Relaxed surfaces of InSnO2 (R-3m)

Miller indices refer to the conventional cell with roughly a = 3.3 Å, c = 20.5 Å. A slab's termination, or an adsorbate's site, needn't be the most stable one. Unless it was free, the lattice is the bulk crystal's, which may come from another functional.

A (01-15) slab with H added as an adsorbate (1 H, 8 In, 16 O and 8 Sn atoms), relaxed in RPBE with the first 21 atoms held:
33
Lattice="6.7068 0 0 1.6767 8.4522 0 0 0 23.8632" pbc="T T F"
In 1.685 8.11 5.504
O 3.264 6.109 6.212
O 6.817 6.095 6.199
Sn 5.037 4.821 6.289
Sn 1.689 4.607 6.498
O 1.682 8.254 7.909
O 5.06 8.295 8.239
In 3.368 6.942 8.338
In 6.721 6.916 8.332
O 5.039 5.392 8.363
O 1.681 5.348 8.476
Sn 6.652 1.8 9.367
Sn 3.517 1.544 9.55
O 3.344 6.584 10.51
O 6.729 6.585 10.524
In 5.02 5.143 10.645
In 1.69 5.109 10.685
O 3.367 3.672 10.818
O 6.688 3.665 10.801
Sn 1.513 0.266 11.742
Sn 5.088 0.013 11.931
O 5.032 5.112 12.848
O 1.671 4.943 12.939
In 3.411 3.54 13.029
In 6.64 3.56 13.042
O 1.659 2.165 13.408
O 5.034 2.251 13.604
H 1.65 1.685 14.253
Sn 5.028 5.988 14.791
Sn 1.678 5.763 14.943
O 3.447 4.48 15.133
O 6.611 4.501 15.145
In 5.015 2.554 15.952

A (01-15) slab (8 In, 16 O and 8 Sn atoms), relaxed in RPBE with the first 21 atoms held:
32
Lattice="6.7068 0 0 1.6767 8.4522 0 0 0 23.8632" pbc="T T F"
In 1.685 8.11 5.504
O 3.264 6.109 6.212
O 6.817 6.095 6.199
Sn 5.037 4.821 6.289
Sn 1.689 4.607 6.498
O 1.682 8.254 7.909
O 5.06 8.295 8.239
In 3.368 6.942 8.338
In 6.721 6.916 8.332
O 5.039 5.392 8.363
O 1.681 5.348 8.476
Sn 6.652 1.8 9.367
Sn 3.517 1.544 9.55
O 3.344 6.584 10.51
O 6.729 6.585 10.524
In 5.02 5.143 10.645
In 1.69 5.109 10.685
O 3.367 3.672 10.818
O 6.688 3.665 10.801
Sn 1.513 0.266 11.742
Sn 5.088 0.013 11.931
O 5.032 4.9 12.856
In 3.342 3.306 12.982
In 6.695 3.331 12.991
O 1.67 4.855 12.968
O 1.649 1.952 13.072
O 5.025 1.99 13.404
Sn 5.022 5.63 14.838
Sn 1.672 5.415 15.044
O 3.446 4.127 15.114
O 6.6 4.14 15.128
In 5.02 2.129 15.816

A (01-15) slab with OH added as an adsorbate (1 H, 8 In, 17 O and 8 Sn atoms), relaxed in RPBE with the first 21 atoms held:
34
Lattice="6.7068 0 0 1.6767 8.4522 0 0 0 23.8632" pbc="T T F"
In 1.685 8.11 5.504
O 3.264 6.109 6.212
O 6.817 6.095 6.199
Sn 5.037 4.821 6.289
Sn 1.689 4.607 6.498
O 1.682 8.254 7.909
O 5.06 8.295 8.239
In 3.368 6.942 8.338
In 6.721 6.916 8.332
O 5.039 5.392 8.363
O 1.681 5.348 8.476
Sn 6.652 1.8 9.367
Sn 3.517 1.544 9.55
O 3.344 6.584 10.51
O 6.729 6.585 10.524
In 5.02 5.143 10.645
In 1.69 5.109 10.685
O 3.367 3.672 10.818
O 6.688 3.665 10.801
Sn 1.513 0.266 11.742
Sn 5.088 0.013 11.931
O 5.054 4.835 12.875
In 3.354 3.3 12.98
In 6.699 3.293 12.989
O 1.664 4.834 12.976
O 1.666 1.924 13.089
O 4.633 7.854 13.092
O 5.014 1.934 13.415
H 2.938 0.081 13.795
Sn 5.03 5.576 14.87
O 6.62 4.028 15.135
O 3.437 4.071 15.117
Sn 1.667 5.342 15.07
In 5.102 2.112 15.841

A (01-15) slab with OH added as an adsorbate (1 H, 8 In, 17 O and 8 Sn atoms), relaxed in RPBE with the first 21 atoms held:
34
Lattice="6.7068 0 0 1.6767 8.4522 0 0 0 23.8632" pbc="T T F"
In 1.685 8.11 5.504
O 3.264 6.109 6.212
O 6.817 6.095 6.199
Sn 5.037 4.821 6.289
Sn 1.689 4.607 6.498
O 1.682 8.254 7.909
O 5.06 8.295 8.239
In 3.368 6.942 8.338
In 6.721 6.916 8.332
O 5.039 5.392 8.363
O 1.681 5.348 8.476
Sn 6.652 1.8 9.367
Sn 3.517 1.544 9.55
O 3.344 6.584 10.51
O 6.729 6.585 10.524
In 5.02 5.143 10.645
In 1.69 5.109 10.685
O 3.367 3.672 10.818
O 6.688 3.665 10.801
Sn 1.513 0.266 11.742
Sn 5.088 0.013 11.931
O 5.062 4.883 12.839
In 3.356 3.316 12.983
In 6.702 3.317 12.991
O 1.655 4.833 12.951
O 1.67 1.932 13.051
O 5.028 1.96 13.355
O 3.468 7.572 13.465
H 3.514 8.288 14.128
Sn 5.031 5.672 14.802
Sn 1.661 5.41 15.031
O 6.609 4.055 15.108
O 3.456 4.159 15.081
In 5.11 2.214 15.843

A (01-15) slab with OH added as an adsorbate (1 H, 8 In, 17 O and 8 Sn atoms), relaxed in RPBE with the first 21 atoms held:
34
Lattice="6.7068 0 0 1.6767 8.4522 0 0 0 23.8632" pbc="T T F"
In 1.685 8.11 5.504
O 3.264 6.109 6.212
O 6.817 6.095 6.199
Sn 5.037 4.821 6.289
Sn 1.689 4.607 6.498
O 1.682 8.254 7.909
O 5.06 8.295 8.239
In 3.368 6.942 8.338
In 6.721 6.916 8.332
O 5.039 5.392 8.363
O 1.681 5.348 8.476
Sn 6.652 1.8 9.367
Sn 3.517 1.544 9.55
O 3.344 6.584 10.51
O 6.729 6.585 10.524
In 5.02 5.143 10.645
In 1.69 5.109 10.685
O 3.367 3.672 10.818
O 6.688 3.665 10.801
Sn 1.513 0.266 11.742
Sn 5.088 0.013 11.931
O 5.011 4.85 12.85
In 3.341 3.26 12.975
In 6.683 3.312 13
O 1.683 4.815 12.979
O 1.631 1.935 13.066
O 5.035 1.882 13.313
O 6.763 7.367 13.72
H 6.74 8.08 14.386
Sn 4.986 5.636 14.82
O 3.459 3.953 15.099
O 6.553 4.125 15.117
Sn 1.678 5.342 15.068
In 4.942 2.273 15.921

A (01-15) slab with N added as an adsorbate (8 In, 1 N, 16 O and 8 Sn atoms), relaxed in RPBE with the first 21 atoms held:
33
Lattice="6.7068 0 0 1.6767 8.4522 0 0 0 23.8632" pbc="T T F"
In 1.685 8.11 5.504
O 3.264 6.109 6.212
O 6.817 6.095 6.199
Sn 5.037 4.821 6.289
Sn 1.689 4.607 6.498
O 1.682 8.254 7.909
O 5.06 8.295 8.239
In 3.368 6.942 8.338
In 6.721 6.916 8.332
O 5.039 5.392 8.363
O 1.681 5.348 8.476
Sn 6.652 1.8 9.367
Sn 3.517 1.544 9.55
O 3.344 6.584 10.51
O 6.729 6.585 10.524
In 5.02 5.143 10.645
In 1.69 5.109 10.685
O 3.367 3.672 10.818
O 6.688 3.665 10.801
Sn 1.513 0.266 11.742
Sn 5.088 0.013 11.931
O 5.004 4.842 12.809
N 4.911 7.901 12.757
O 1.652 4.849 12.923
O 1.574 1.919 12.99
O 5.031 1.885 12.988
In 3.321 3.232 13.028
In 6.654 3.322 13.052
Sn 4.908 6.347 14.244
O 3.309 3.974 15.081
O 6.682 4.053 15.117
Sn 1.664 5.308 15.051
In 5.003 3.211 16.5

A (01-15) slab with N added as an adsorbate (8 In, 1 N, 16 O and 8 Sn atoms), relaxed in RPBE with the first 21 atoms held:
33
Lattice="6.7068 0 0 1.6767 8.4522 0 0 0 23.8632" pbc="T T F"
In 1.685 8.11 5.504
O 3.264 6.109 6.212
O 6.817 6.095 6.199
Sn 5.037 4.821 6.289
Sn 1.689 4.607 6.498
O 1.682 8.254 7.909
O 5.06 8.295 8.239
In 3.368 6.942 8.338
In 6.721 6.916 8.332
O 5.039 5.392 8.363
O 1.681 5.348 8.476
Sn 6.652 1.8 9.367
Sn 3.517 1.544 9.55
O 3.344 6.584 10.51
O 6.729 6.585 10.524
In 5.02 5.143 10.645
In 1.69 5.109 10.685
O 3.367 3.672 10.818
O 6.688 3.665 10.801
Sn 1.513 0.266 11.742
Sn 5.088 0.013 11.931
O 5.058 4.884 12.823
O 1.66 4.76 12.912
N 1.738 7.85 12.929
O 1.723 1.915 13.036
In 3.368 3.312 12.988
In 6.717 3.271 12.996
O 5.016 1.942 13.355
Sn 5.053 5.651 14.796
Sn 1.681 5.575 14.875
O 3.455 4.232 15.067
O 6.601 4.159 15.084
In 5.112 2.176 15.831

A (01-15) slab with C added as an adsorbate (1 C, 8 In, 16 O and 8 Sn atoms), relaxed in RPBE with the first 21 atoms held:
33
Lattice="6.7068 0 0 1.6767 8.4522 0 0 0 23.8632" pbc="T T F"
In 1.685 8.11 5.504
O 3.264 6.109 6.212
O 6.817 6.095 6.199
Sn 5.037 4.821 6.289
Sn 1.689 4.607 6.498
O 1.682 8.254 7.909
O 5.06 8.295 8.239
In 3.368 6.942 8.338
In 6.721 6.916 8.332
O 5.039 5.392 8.363
O 1.681 5.348 8.476
Sn 6.652 1.8 9.367
Sn 3.517 1.544 9.55
O 3.344 6.584 10.51
O 6.729 6.585 10.524
In 5.02 5.143 10.645
In 1.69 5.109 10.685
O 3.367 3.672 10.818
O 6.688 3.665 10.801
Sn 1.513 0.266 11.742
Sn 5.088 0.013 11.931
In 3.332 3.269 12.907
O 1.778 4.888 12.885
O 4.926 4.895 12.86
In 6.705 3.437 13.132
O 1.626 2.048 13.208
O 5.029 2.111 13.443
C 6.684 7.651 14.06
Sn 5.151 6.139 14.481
Sn 1.543 6.169 14.478
O 6.708 4.815 15.053
O 3.342 5.85 15.364
In 4.924 1.119 15.587

A (01-15) slab with C added as an adsorbate (1 C, 8 In, 16 O and 8 Sn atoms), relaxed in RPBE with the first 21 atoms held:
33
Lattice="6.7068 0 0 1.6767 8.4522 0 0 0 23.8632" pbc="T T F"
In 1.685 8.11 5.504
O 3.264 6.109 6.212
O 6.817 6.095 6.199
Sn 5.037 4.821 6.289
Sn 1.689 4.607 6.498
O 1.682 8.254 7.909
O 5.06 8.295 8.239
In 3.368 6.942 8.338
In 6.721 6.916 8.332
O 5.039 5.392 8.363
O 1.681 5.348 8.476
Sn 6.652 1.8 9.367
Sn 3.517 1.544 9.55
O 3.344 6.584 10.51
O 6.729 6.585 10.524
In 5.02 5.143 10.645
In 1.69 5.109 10.685
O 3.367 3.672 10.818
O 6.688 3.665 10.801
Sn 1.513 0.266 11.742
Sn 5.088 0.013 11.931
In 3.367 3.323 12.925
O 1.696 4.785 12.936
O 5.018 4.864 12.9
O 1.727 1.98 13.046
In 6.694 3.239 13.019
O 4.924 1.901 13.182
C 1.743 8.112 13.268
Sn 1.797 6.29 14.4
Sn 5.422 5.516 14.916
O 6.19 3.593 15.133
O 3.403 5.549 15.366
In 5.589 1.436 15.578

A (01-15) slab with C added as an adsorbate (1 C, 8 In, 16 O and 8 Sn atoms), relaxed in RPBE with the first 21 atoms held:
33
Lattice="6.7068 0 0 1.6767 8.4522 0 0 0 23.8632" pbc="T T F"
In 1.685 8.11 5.504
O 3.264 6.109 6.212
O 6.817 6.095 6.199
Sn 5.037 4.821 6.289
Sn 1.689 4.607 6.498
O 1.682 8.254 7.909
O 5.06 8.295 8.239
In 3.368 6.942 8.338
In 6.721 6.916 8.332
O 5.039 5.392 8.363
O 1.681 5.348 8.476
Sn 6.652 1.8 9.367
Sn 3.517 1.544 9.55
O 3.344 6.584 10.51
O 6.729 6.585 10.524
In 5.02 5.143 10.645
In 1.69 5.109 10.685
O 3.367 3.672 10.818
O 6.688 3.665 10.801
Sn 1.513 0.266 11.742
Sn 5.088 0.013 11.931
O 1.702 4.777 12.795
O 5.021 4.957 12.838
In 6.661 3.465 13.008
In 3.385 3.341 13.055
O 1.63 2.035 13.284
O 5.069 2.069 13.38
C 1.739 7.992 13.368
Sn 1.714 6.07 14.364
Sn 5.045 6.262 14.54
O 6.766 5.116 15.05
In 6.903 1.109 15.13
O 3.342 5.098 15.076

A (01-15) slab with C added as an adsorbate (1 C, 8 In, 16 O and 8 Sn atoms), relaxed in RPBE with the first 21 atoms held:
33
Lattice="6.7068 0 0 1.6767 8.4522 0 0 0 23.8632" pbc="T T F"
In 1.685 8.11 5.504
O 3.264 6.109 6.212
O 6.817 6.095 6.199
Sn 5.037 4.821 6.289
Sn 1.689 4.607 6.498
O 1.682 8.254 7.909
O 5.06 8.295 8.239
In 3.368 6.942 8.338
In 6.721 6.916 8.332
O 5.039 5.392 8.363
O 1.681 5.348 8.476
Sn 6.652 1.8 9.367
Sn 3.517 1.544 9.55
O 3.344 6.584 10.51
O 6.729 6.585 10.524
In 5.02 5.143 10.645
In 1.69 5.109 10.685
O 3.367 3.672 10.818
O 6.688 3.665 10.801
Sn 1.513 0.266 11.742
Sn 5.088 0.013 11.931
In 3.354 3.312 12.91
O 4.981 4.943 12.881
O 1.762 4.96 12.936
In 6.708 3.431 13.08
O 1.645 2.058 13.151
O 5.002 2.035 13.44
Sn 1.851 6.824 14.013
Sn 5.44 5.965 14.725
O 6.282 4.083 15.169
In 5.369 2.14 15.827
O 2.615 4.537 18.239
C 1.658 4.769 18.813
